Relaxed structures from a DFT study of an O vacancy near the interface of amorphous Al2O3 on amorphous InGa3Zn2O8

They can include metastable forms and reference structures, such as a clean host or a free molecule. Learned potentials proposed many of the starting structures, and made any amorphous part.

A reaction's end (Al52Ga30H2In10O157Zn20, charge +2), relaxed in r2SCAN:
271
Lattice="11 0 0 0 11 0 0 0 25.3497" pbc="T T T"
Ga 8.392 3.896 0.23
O 7.92 9.469 0.165
O 5.54 7.229 0.304
O 0.253 9.923 0.278
In 2.492 3.935 0.412
Zn 3.567 0.714 0.722
Zn 7.649 0.413 0.758
Ga 9.582 9.096 0.927
Ga 5.505 5.132 1.022
O 3.694 5.568 0.969
Ga 3.328 7.442 0.985
O 8.931 5.468 1.116
O 1.471 7.704 1.125
In 10.961 6.185 1.233
O 5.776 3.227 1.263
O 9.002 2.807 1.6
O 2.983 2.349 1.682
Zn 10.956 2.851 1.729
O 3.264 10.112 1.728
O 0.361 0.958 1.792
Zn 1.391 9.919 1.913
O 8.988 10.575 2.13
O 6.288 0.376 2.177
O 0.805 4.47 2.297
O 9.843 7.802 2.315
Ga 6.029 2.095 2.668
Zn 8.271 6.424 2.74
O 3.946 7.818 2.716
O 5.947 5.614 2.761
O 7.184 8.04 2.859
Ga 10.245 0.388 3.228
Zn 8.736 3.666 3.289
Ga 5.606 7.385 3.428
Ga 3.834 9.869 3.448
Ga 2.825 2.046 3.473
In 7.295 10.02 3.451
O 0.363 9.849 3.617
O 0.93 6.728 3.817
O 7.292 2.489 3.931
O 4.642 2.566 3.878
Zn 4.801 4.618 3.951
Ga 10.697 8.082 3.95
O 2.866 0.359 4.118
Ga 1.261 4.82 4.068
O 9.988 1.926 4.276
O 8.662 5.268 4.269
Zn 2.763 7.148 4.288
O 5.428 9.65 4.334
O 1.747 2.969 4.582
O 3.097 5.245 4.628
O 8.698 10.714 4.875
O 2.961 8.914 5.002
Zn 1.614 10.358 5.145
Ga 8.279 1.545 5.218
O 5.176 7.203 5.211
Ga 5.454 2.453 5.598
O 5.888 4.264 5.623
O 9.98 8.002 5.607
O 0.49 4.722 5.8
Zn 10.66 2.939 5.906
O 6.61 1.102 6.047
Ga 4.606 8.841 6.003
In 7.793 5.01 6.21
O 8.709 2.882 6.505
Zn 4.766 5.843 6.459
In 2.393 3.871 6.552
Zn 10.729 6.352 6.593
O 4.013 2.452 6.744
In 9.115 9.591 6.681
O 0.533 10.304 6.677
O 4.517 10.454 6.965
O 7.072 9.166 7.158
O 0.927 2.466 7.441
O 1.324 7.084 7.435
Ga 6.296 10.813 7.402
O 9.18 5.74 7.481
O 3.569 5.107 7.745
O 6.3 5.994 7.665
Zn 1.474 0.586 7.791
O 4.204 8.055 7.794
Ga 0.837 8.762 7.779
O 8.833 0.264 8.053
Ga 4.428 1.948 8.46
In 8.042 2.232 8.505
O 10.097 8.885 8.484
O 6.122 1.21 8.666
Zn 2.857 6.716 8.704
Ga 3.847 9.812 8.67
In 6.183 7.83 8.773
O 3.147 0.754 8.9
O 2.012 9.573 8.881
Ga 5.491 4.841 9.006
O 7.152 4.011 9.147
Ga 0.375 2.748 9.233
Zn 8.796 5.139 9.261
O 9.656 3.229 9.525
O 5.518 9.752 9.557
O 0.256 0.872 9.689
O 4.508 3.322 9.667
O 1.633 3.97 9.801
Ga 9.6 10.915 9.755
Ga 9.502 7.923 9.938
O 4.866 6.318 9.97
O 7.78 7.33 9.982
Zn 1.917 0.07 10.388
O 10.074 6.244 10.359
O 8.218 0.997 10.537
Zn 6.309 0.258 10.553
O 2.098 6.963 10.591
Ga 3.086 3.365 10.829
O 9.814 9.487 10.996
In 0.769 5.425 11.157
O 3.026 9.812 11.292
O 2.454 1.772 11.526
In 9.143 2.574 11.661
Zn 7.874 6.301 11.741
Ga 4.468 6.366 11.776
Ga 2.215 8.307 11.884
O 5.332 1.03 12.041
O 0.003 3.525 11.965
O 3.534 4.69 12.044
O 8.246 4.455 12.155
O 6.111 6.882 12.424
Zn 3.7 0.164 12.516
O 10.307 1.082 12.831
Ga 1.088 1.563 12.813
Ga 9.877 9.11 12.85
O 3.512 7.478 12.96
O 8.534 7.83 12.962
O 0.661 8.339 12.996
O 0.636 5.647 13.275
Ga 6.193 1.86 13.401
O 1.991 0.066 13.485
Ga 6.774 8.23 13.542
O 8.04 2.107 13.624
O 5.997 3.672 13.657
Al 0.071 4.055 13.679
Zn 4.117 4.128 13.765
Al 7.836 4.079 13.834
O 6.583 10.024 13.766
O 1.303 2.858 14.072
Al 0.733 7.059 14.272
O 9.734 10.02 14.444
Ga 9.461 0.934 14.591
O 9.57 4.026 14.603
O 7.522 5.588 14.803
Al 3.771 7.494 14.793
O 4.232 5.7 15.009
O 5.529 1.347 15.106
O 5.793 7.607 15.091
O 3.406 9.293 15.082
Al 2.038 10.464 15.117
O 2.126 6.793 15.264
O 10.37 7.271 15.335
Al 6.5 10.831 15.301
O 3.322 3.422 15.502
Al 5.9 5.778 15.622
Al 8.813 6.478 15.723
Al 1.495 2.509 15.838
O 8.085 0.361 15.916
O 10.577 1.891 15.9
Al 2.596 5.134 15.889
Al 9.985 8.982 15.948
O 2.331 0.943 16.026
O 0.73 9.634 16.026
O 0.905 4.278 16.142
O 8.299 8.196 16.08
Al 4.827 2.686 16.155
Al 9.887 3.559 16.392
O 5.86 4.11 16.474
O 5.79 9.807 16.527
Al 6.625 8.197 16.728
Al 4.12 9.357 16.717
O 8.165 2.863 16.947
O 9.058 5.174 16.943
O 4.144 7.656 17.044
O 6.74 6.353 17.186
Al 7.382 4.41 17.352
Al 8.052 1.206 17.475
O 2.744 5.314 17.636
O 4.396 1.933 17.657
O 2.984 10.194 17.658
O 1.639 2.51 17.803
Al 1.226 9.603 17.751
Al 2.766 1.017 17.891
O 10.274 9.09 18.083
O 10.398 3.448 18.218
Al 1.28 4.336 18.208
Al 2.99 6.981 18.184
O 1.515 7.957 18.269
O 6.626 0.624 18.372
O 9.45 0.798 18.481
Al 0.019 1.786 18.537
O 6.952 8.525 18.455
O 0.983 0.168 18.591
O 0.231 5.728 18.582
Al 9.577 5.045 18.926
Al 7.344 6.823 18.925
Al 10.849 7.424 18.944
O 7.591 4.75 19.087
O 9.088 6.848 19.088
Al 5.21 1.556 19.205
Al 6.47 10.033 19.34
Al 9.548 10.223 19.321
O 3.471 0.941 19.669
O 4.838 9.296 19.678
O 3.559 6.803 19.839
O 1.996 4.215 20.036
O 6.075 6.427 20.124
O 6.05 2.875 20.164
O 8.038 10.088 20.213
O 0.553 1.854 20.26
Al 1.079 0.111 20.463
Al 6.275 4.675 20.498
O 2.237 9.717 20.635
Al 3.892 10.471 20.6
O 5.722 0.413 20.658
O 9.886 4.706 20.66
O 0.264 7.48 20.682
Al 5.02 7.8 20.704
Al 3.031 5.449 20.815
O 10.532 10.279 20.757
Al 1.399 3.015 21.198
Al 6.726 1.738 21.437
O 4.484 4.597 21.458
Al 0.13 5.805 21.512
Al 1.818 8.081 21.514
O 6.36 8.554 21.688
O 8.353 2.395 21.92
O 1.879 6.204 21.92
Al 7.703 9.594 21.878
O 7.275 4.843 22.042
O 3.702 8.111 21.975
Al 8.981 4.201 22.106
O 2.78 2.385 22.237
O 1.075 0.364 22.274
O 0.502 3.929 22.382
Al 4.23 3.305 22.636
Al 10.701 10.164 22.572
O 3.938 10.753 22.643
O 9.186 9.064 22.717
O 7.293 0.205 22.768
O 5.626 2.174 22.829
O 9.864 5.98 22.789
O 0.906 8.809 23.027
Al 2.504 0.819 23.068
Al 6.702 5.759 23.427
H 5.188 6.301 23.412
Al 4.003 8.992 23.415
Al 5.584 0.212 23.493
Al 8.615 1.517 23.466
Al 9.35 7.469 23.514
O 10.042 0.529 23.89
O 9.321 3.654 23.918
O 7.643 7.161 23.976
Al 0.091 3.957 24.053
O 5.553 9.468 24.115
O 4.155 3.545 24.387
O 2.133 0.561 24.725
O 2.975 8.374 24.688
Al 5.753 2.665 24.85
O 6.681 4.595 24.837
H 5.191 6.864 24.786
Al 1.083 8.452 24.793
O 7.555 1.965 24.857
Al 6.724 8.402 24.882
O 5.136 0.984 25.003
O 0.951 5.18 24.968
O 10.313 7.723 24.979
O 0.572 2.614 25.108
Al 0.412 0.776 25.234

A reaction's end (Al52Ga30H2In10O157Zn20, charge +2), relaxed in r2SCAN:
271
Lattice="11 0 0 0 11 0 0 0 25.3497" pbc="T T T"
O 7.913 9.389 0.156
O 0.285 9.913 0.348
Ga 8.28 3.755 0.433
In 2.544 4.009 0.477
O 5.546 7.263 0.469
Zn 3.548 0.747 0.699
Zn 7.612 0.321 0.77
Ga 5.596 5.377 0.895
Ga 3.473 7.473 0.917
O 3.74 5.572 1.038
O 1.554 7.546 1.026
Ga 9.577 9.066 0.984
O 5.957 3.264 1.249
O 8.943 5.375 1.204
In 10.986 6.15 1.222
O 2.967 2.367 1.667
O 3.274 10.133 1.686
O 8.909 2.705 1.796
Zn 10.887 2.832 1.817
O 0.349 0.939 1.88
Zn 1.41 10.145 1.994
O 8.977 10.539 2.147
O 6.296 0.372 2.197
O 0.827 4.439 2.291
O 9.873 7.752 2.328
Ga 6.08 2.109 2.647
O 6.01 5.611 2.735
O 3.97 7.875 2.718
Zn 8.293 6.396 2.795
O 7.255 8.035 3.023
Ga 10.191 0.36 3.305
Zn 8.707 3.659 3.43
Ga 5.629 7.356 3.385
Ga 3.844 9.857 3.415
Ga 2.84 2.05 3.467
In 7.276 10.029 3.505
O 0.342 9.835 3.649
O 4.655 2.562 3.837
O 0.959 6.714 3.816
Zn 4.823 4.611 3.868
O 2.807 0.34 4.043
O 7.232 2.465 4.044
Ga 10.721 8.058 3.961
Ga 1.295 4.822 4.067
Zn 2.799 7.155 4.246
O 9.986 1.933 4.335
O 8.695 5.276 4.354
O 5.405 9.759 4.376
O 1.771 2.973 4.581
O 3.137 5.243 4.605
O 8.73 10.721 4.883
O 2.952 8.921 4.997
O 5.162 7.245 5.177
Zn 1.613 10.351 5.152
Ga 8.304 1.54 5.295
Ga 5.533 2.473 5.544
O 5.897 4.302 5.59
O 10.019 7.997 5.628
O 0.536 4.729 5.812
Zn 10.668 2.975 5.94
Ga 4.596 8.87 5.985
O 6.649 1.116 6.13
In 7.784 5.04 6.269
Zn 4.771 5.857 6.394
O 8.729 2.908 6.547
In 2.442 3.855 6.533
Zn 10.749 6.342 6.604
O 4.074 2.454 6.707
In 9.134 9.579 6.693
O 0.541 10.304 6.693
O 4.526 10.466 6.984
O 7.095 9.168 7.173
O 0.95 2.476 7.449
Ga 6.305 10.803 7.438
O 9.202 5.767 7.519
O 1.336 7.077 7.466
O 6.292 6.025 7.636
O 3.62 5.105 7.732
Zn 1.48 0.594 7.787
O 4.205 8.067 7.786
Ga 0.85 8.759 7.788
O 8.846 0.267 8.058
Ga 4.443 1.941 8.428
In 8.03 2.231 8.516
O 10.111 8.89 8.5
O 6.123 1.198 8.709
Zn 2.885 6.719 8.695
Ga 3.85 9.811 8.671
In 6.185 7.834 8.762
O 3.146 0.768 8.889
Ga 5.451 4.848 8.946
O 2.017 9.575 8.896
O 7.132 4.03 9.086
Ga 0.375 2.757 9.229
Zn 8.794 5.133 9.278
O 9.652 3.234 9.535
O 4.505 3.317 9.643
O 5.521 9.745 9.564
O 0.257 0.885 9.703
O 1.63 3.983 9.8
Ga 9.607 10.918 9.758
Ga 9.498 7.922 9.938
O 4.858 6.322 9.95
O 7.774 7.343 9.987
Zn 1.925 0.076 10.378
O 10.052 6.248 10.406
O 8.226 0.997 10.548
Zn 6.312 0.254 10.562
O 2.104 6.967 10.591
Ga 3.092 3.368 10.806
O 9.807 9.487 11.003
In 0.774 5.435 11.154
O 3.035 9.819 11.292
O 2.462 1.781 11.517
In 9.152 2.575 11.659
Zn 7.881 6.299 11.731
Ga 4.469 6.367 11.755
Ga 2.218 8.315 11.874
O 5.34 1.037 12.046
O 0.01 3.533 11.968
O 3.54 4.69 12.03
O 8.233 4.445 12.147
O 6.112 6.873 12.42
Zn 3.704 0.18 12.501
O 10.313 1.093 12.837
Ga 1.092 1.576 12.796
Ga 9.877 9.107 12.849
O 3.516 7.478 12.948
O 8.54 7.817 12.98
O 0.668 8.35 12.998
O 0.651 5.658 13.278
Ga 6.196 1.864 13.404
O 1.998 0.08 13.47
Ga 6.774 8.224 13.53
O 8.042 2.112 13.631
O 5.993 3.673 13.674
Al 0.086 4.065 13.679
Zn 4.109 4.132 13.752
Al 7.836 4.076 13.828
O 6.582 10.017 13.762
O 1.31 2.86 14.066
Al 0.744 7.073 14.271
O 9.723 10.027 14.439
Ga 9.466 0.941 14.587
O 9.577 4.032 14.591
O 7.524 5.584 14.8
Al 3.775 7.493 14.769
O 4.228 5.7 15.005
O 5.532 1.344 15.109
O 5.789 7.601 15.084
O 3.413 9.291 15.079
Al 2.054 10.476 15.094
O 2.134 6.804 15.271
O 10.382 7.289 15.336
Al 6.503 10.828 15.293
O 3.322 3.427 15.5
Al 5.898 5.771 15.611
Al 8.821 6.491 15.691
Al 1.513 2.52 15.826
O 8.084 0.367 15.911
O 10.586 1.895 15.914
Al 2.592 5.138 15.888
Al 9.983 9.002 15.943
O 2.346 0.951 16.015
O 0.739 9.656 15.996
Al 4.832 2.691 16.144
O 0.901 4.288 16.117
O 8.294 8.196 16.069
Al 9.906 3.576 16.371
O 5.864 4.111 16.471
O 5.798 9.806 16.527
Al 6.619 8.186 16.715
Al 4.128 9.354 16.711
O 8.179 2.881 16.937
O 9.076 5.195 16.925
O 4.168 7.658 17.066
O 6.742 6.343 17.183
Al 7.39 4.426 17.335
Al 8.045 1.223 17.459
O 2.74 5.305 17.642
O 4.402 1.956 17.655
Al 1.255 9.634 17.707
O 3.009 10.215 17.65
O 1.646 2.524 17.785
Al 2.776 1.036 17.88
O 10.257 9.119 18.027
O 10.415 3.473 18.203
Al 1.277 4.335 18.229
Al 2.988 6.979 18.174
O 1.526 7.982 18.204
O 6.62 0.641 18.368
O 6.94 8.515 18.445
O 9.438 0.808 18.468
Al 0.016 1.786 18.482
O 0.991 0.181 18.555
O 0.254 5.771 18.556
Al 10.853 7.481 18.841
Al 9.596 5.082 18.861
Al 7.347 6.819 18.917
O 7.637 4.758 19.073
O 9.101 6.874 19.067
Al 5.21 1.583 19.203
Al 6.449 10.032 19.299
Al 9.524 10.231 19.305
O 3.464 0.969 19.667
O 4.824 9.296 19.673
O 3.525 6.781 19.842
O 1.931 4.178 20.076
O 6.091 6.414 20.134
O 0.514 1.853 20.213
O 6.071 2.89 20.182
O 8.005 10.071 20.198
Al 1.075 0.13 20.428
Al 6.368 4.682 20.538
O 9.979 4.751 20.6
O 0.246 7.662 20.578
O 2.243 9.743 20.621
Al 3.895 10.498 20.589
O 5.696 0.424 20.651
Al 4.985 7.775 20.684
O 10.523 10.311 20.722
Al 2.957 5.432 20.822
Al 1.258 3.009 21.242
Al 10.94 6.093 21.384
Al 6.679 1.733 21.461
O 4.439 4.64 21.503
Al 1.8 8.133 21.501
O 6.274 8.545 21.702
Al 7.63 9.556 21.849
O 8.412 2.186 21.946
Al 9.209 3.83 21.91
O 1.704 6.182 21.853
O 7.503 4.677 21.957
O 3.647 8.079 21.966
O 1.08 0.372 22.239
O 2.684 2.48 22.299
O 0.021 3.485 22.443
Al 10.702 10.172 22.532
Al 4.199 3.343 22.67
O 9.781 6.22 22.701
O 9.142 9.134 22.662
O 3.911 10.774 22.68
O 7.2 0.131 22.784
O 5.613 2.208 22.842
O 0.862 8.802 23.028
Al 2.461 0.868 23.085
H 4.817 6.146 23.143
Al 4.025 8.965 23.393
Al 8.535 1.213 23.461
Al 7.793 5.399 23.548
Al 5.534 0.169 23.56
Al 9.358 7.648 23.559
H 4.989 6.39 23.825
O 10.024 0.371 23.86
O 9.1 4.138 23.997
O 7.697 7.107 24.014
Al 10.89 3.881 24.137
O 5.55 9.433 24.138
O 4.149 3.55 24.421
O 2.041 0.745 24.746
O 2.973 8.47 24.671
O 7.647 1.915 24.846
O 6.71 4.591 24.792
Al 1.113 8.46 24.835
Al 5.767 2.718 24.85
O 0.944 5.019 24.918
Al 6.663 8.278 24.931
O 5.164 1.017 25.037
O 10.326 7.744 25.016
O 0.028 2.51 25.183
Al 0.307 0.746 25.274

A reaction's end (Al52Ga30H2In10O157Zn20, charge +2), relaxed in r2SCAN:
271
Lattice="11 0 0 0 11 0 0 0 25.3497" pbc="T T T"
Ga 8.37 3.955 0.237
O 7.891 9.435 0.196
O 0.247 9.925 0.284
In 2.511 3.971 0.425
O 5.513 7.279 0.48
Zn 7.638 0.397 0.745
Zn 3.545 0.736 0.756
Ga 3.491 7.472 0.936
Ga 9.562 9.102 0.942
Ga 5.531 5.356 0.972
O 3.675 5.574 1.034
O 8.938 5.518 1.096
O 1.54 7.723 1.117
O 5.787 3.326 1.278
In 10.994 6.214 1.258
O 9.001 2.848 1.574
O 2.974 2.373 1.685
Zn 10.956 2.882 1.706
O 3.271 10.12 1.726
O 0.355 1.001 1.771
Zn 1.421 9.72 1.906
O 8.987 10.594 2.128
O 6.287 0.415 2.168
O 0.806 4.487 2.302
O 9.867 7.812 2.316
Ga 6.039 2.147 2.64
Zn 8.27 6.428 2.75
O 3.951 7.857 2.744
O 5.987 5.654 2.774
O 7.25 8.068 2.999
Ga 10.279 0.401 3.191
Zn 8.749 3.67 3.285
Ga 5.626 7.416 3.421
Ga 2.83 2.062 3.476
Ga 3.835 9.887 3.451
In 7.287 10.071 3.467
O 0.373 9.848 3.596
O 0.935 6.741 3.81
O 7.3 2.499 3.925
O 4.647 2.589 3.866
Zn 4.806 4.641 3.896
Ga 10.693 8.089 3.966
O 2.864 0.379 4.119
Ga 1.273 4.839 4.071
O 10.002 1.93 4.254
O 8.707 5.27 4.269
Zn 2.78 7.163 4.262
O 5.42 9.716 4.358
O 1.748 2.983 4.585
O 3.111 5.254 4.628
O 8.698 10.73 4.893
O 2.943 8.93 5.01
Zn 1.603 10.377 5.132
Ga 8.301 1.562 5.209
O 5.165 7.243 5.207
Ga 5.47 2.485 5.576
O 5.901 4.294 5.596
O 10.008 8.016 5.632
O 0.512 4.737 5.81
Zn 10.69 2.944 5.878
Ga 4.584 8.862 6
O 6.627 1.144 6.056
In 7.807 5.023 6.196
Zn 4.782 5.857 6.425
O 8.737 2.898 6.491
In 2.415 3.882 6.547
Zn 10.741 6.354 6.605
O 4.036 2.466 6.739
In 9.122 9.608 6.682
O 0.539 10.316 6.677
O 4.516 10.47 6.978
O 7.084 9.19 7.182
O 0.941 2.471 7.434
Ga 6.298 10.833 7.368
O 9.18 5.762 7.482
O 1.325 7.086 7.465
O 3.608 5.114 7.743
O 6.305 6.017 7.651
Zn 1.494 0.595 7.779
O 4.199 8.071 7.796
Ga 0.842 8.773 7.773
O 8.858 0.286 8.047
Ga 4.441 1.946 8.452
In 8.04 2.236 8.48
O 10.102 8.904 8.492
O 6.128 1.194 8.671
Zn 2.877 6.727 8.7
Ga 3.852 9.818 8.68
In 6.182 7.842 8.765
O 3.149 0.768 8.907
O 2.013 9.585 8.882
Ga 5.466 4.849 8.963
O 7.134 4.011 9.108
Ga 0.368 2.75 9.215
Zn 8.778 5.139 9.247
O 9.648 3.234 9.517
O 5.495 9.73 9.602
O 0.252 0.884 9.701
O 4.51 3.32 9.662
Ga 9.604 10.914 9.747
O 1.629 3.969 9.795
Ga 9.499 7.921 9.926
O 4.858 6.32 9.959
O 7.774 7.337 9.984
Zn 1.907 0.071 10.38
O 10.056 6.24 10.368
Zn 6.311 0.245 10.547
O 8.218 0.986 10.539
O 2.096 6.96 10.594
Ga 3.086 3.362 10.815
O 9.812 9.481 10.996
In 0.764 5.424 11.141
O 3.003 9.816 11.305
O 2.459 1.776 11.534
In 9.137 2.566 11.641
Zn 7.875 6.291 11.726
Ga 4.463 6.359 11.76
Ga 2.207 8.303 11.882
O 5.332 1.023 12.04
O 0 3.516 11.952
O 3.529 4.686 12.039
O 8.24 4.441 12.152
O 6.107 6.856 12.426
Zn 3.688 0.176 12.505
O 10.303 1.089 12.833
Ga 1.083 1.573 12.807
Ga 9.871 9.095 12.839
O 3.51 7.47 12.953
O 8.532 7.811 12.97
O 0.659 8.335 13.007
O 0.627 5.642 13.269
Ga 6.188 1.853 13.396
O 1.979 0.077 13.491
Ga 6.768 8.213 13.529
O 8.034 2.101 13.628
O 5.987 3.664 13.671
Al 0.056 4.05 13.657
Zn 4.103 4.12 13.758
Al 7.832 4.066 13.829
O 6.583 10.006 13.765
O 1.29 2.867 14.078
Al 0.727 7.048 14.271
O 9.729 10.011 14.431
Ga 9.457 0.928 14.578
O 9.57 4.018 14.602
O 7.518 5.575 14.8
Al 3.764 7.483 14.774
O 4.223 5.69 15.014
O 5.53 1.333 15.105
O 5.78 7.594 15.086
O 3.384 9.279 15.082
Al 2.018 10.454 15.111
O 2.12 6.783 15.269
O 10.364 7.262 15.337
Al 6.502 10.819 15.294
O 3.316 3.411 15.509
Al 5.896 5.761 15.611
Al 8.806 6.465 15.72
Al 1.486 2.498 15.837
O 8.09 0.338 15.914
O 10.573 1.88 15.898
Al 2.602 5.128 15.901
Al 9.968 8.975 15.928
O 2.318 0.928 16.032
O 0.712 9.626 16.036
Al 4.826 2.67 16.145
O 8.288 8.185 16.089
O 0.914 4.268 16.178
Al 9.878 3.54 16.389
O 5.855 4.095 16.474
O 5.78 9.801 16.522
Al 6.603 8.186 16.721
Al 4.108 9.357 16.707
O 8.164 2.84 16.939
O 9.051 5.155 16.935
O 4.154 7.662 17.064
O 6.733 6.339 17.176
Al 7.381 4.385 17.34
Al 8.061 1.184 17.47
O 4.392 1.915 17.649
O 2.743 5.322 17.655
O 2.974 10.181 17.665
O 1.627 2.487 17.814
Al 1.21 9.59 17.757
Al 2.759 1.005 17.888
O 10.269 9.076 18.105
O 10.388 3.431 18.224
Al 1.256 4.327 18.18
Al 2.993 6.994 18.192
O 1.509 7.953 18.312
O 6.631 0.609 18.365
O 9.453 0.782 18.492
O 6.919 8.505 18.462
O 0.982 0.142 18.627
Al 0.016 1.772 18.558
O 0.215 5.717 18.578
Al 9.566 5.021 18.931
Al 7.343 6.797 18.892
Al 10.815 7.407 18.929
O 7.593 4.721 19.075
O 9.073 6.825 19.065
Al 5.217 1.553 19.189
Al 6.471 10.028 19.344
Al 9.551 10.212 19.344
O 3.448 0.946 19.669
O 4.818 9.29 19.698
O 3.587 6.826 19.854
O 1.957 4.209 20.017
O 6.088 6.395 20.093
O 6.059 2.852 20.154
O 8.034 10.074 20.226
O 0.541 1.84 20.285
Al 1.088 0.098 20.489
Al 6.274 4.646 20.487
O 5.703 0.4 20.629
Al 5.09 7.779 20.631
Al 3.92 10.514 20.602
O 9.866 4.694 20.675
Al 3.01 5.428 20.745
O 0.168 7.454 20.686
O 2.278 9.675 20.704
O 10.546 10.254 20.779
Al 1.391 3.015 21.202
Al 6.731 1.71 21.442
O 4.446 4.569 21.396
Al 0.104 5.776 21.54
Al 1.64 8.117 21.495
O 6.339 8.556 21.669
O 8.339 2.418 21.913
O 1.896 6.269 21.869
Al 7.681 9.598 21.906
O 7.235 4.86 22.04
Al 8.924 4.227 22.113
O 3.768 7.987 22.128
O 2.771 2.375 22.228
O 1.08 0.351 22.289
O 0.559 4 22.384
Al 4.224 3.302 22.62
H 3.698 7.115 22.567
Al 10.66 10.193 22.613
O 3.948 10.74 22.635
O 7.279 0.227 22.734
O 9.162 9.067 22.741
O 5.599 2.155 22.796
O 9.825 5.974 22.81
O 0.863 8.807 23.027
Al 2.503 0.825 23.082
H 5.116 6.247 23.275
Al 6.624 5.799 23.42
Al 5.618 0.286 23.537
Al 8.651 1.621 23.497
Al 4.037 9.101 23.505
Al 9.298 7.467 23.556
O 10.037 0.552 23.892
O 9.325 3.608 23.904
O 7.584 7.175 23.991
Al 0.1 3.967 24.056
O 5.586 9.53 24.163
O 4.146 3.586 24.357
O 2.141 0.537 24.728
O 2.96 8.408 24.656
O 6.679 4.618 24.807
Al 1.075 8.453 24.8
O 7.519 1.967 24.851
Al 5.731 2.743 24.902
O 5.09 1.058 25.014
O 0.943 5.199 24.969
O 10.315 7.723 24.985
Al 6.638 8.347 24.993
O 0.603 2.618 25.078
Al 0.429 0.778 25.264
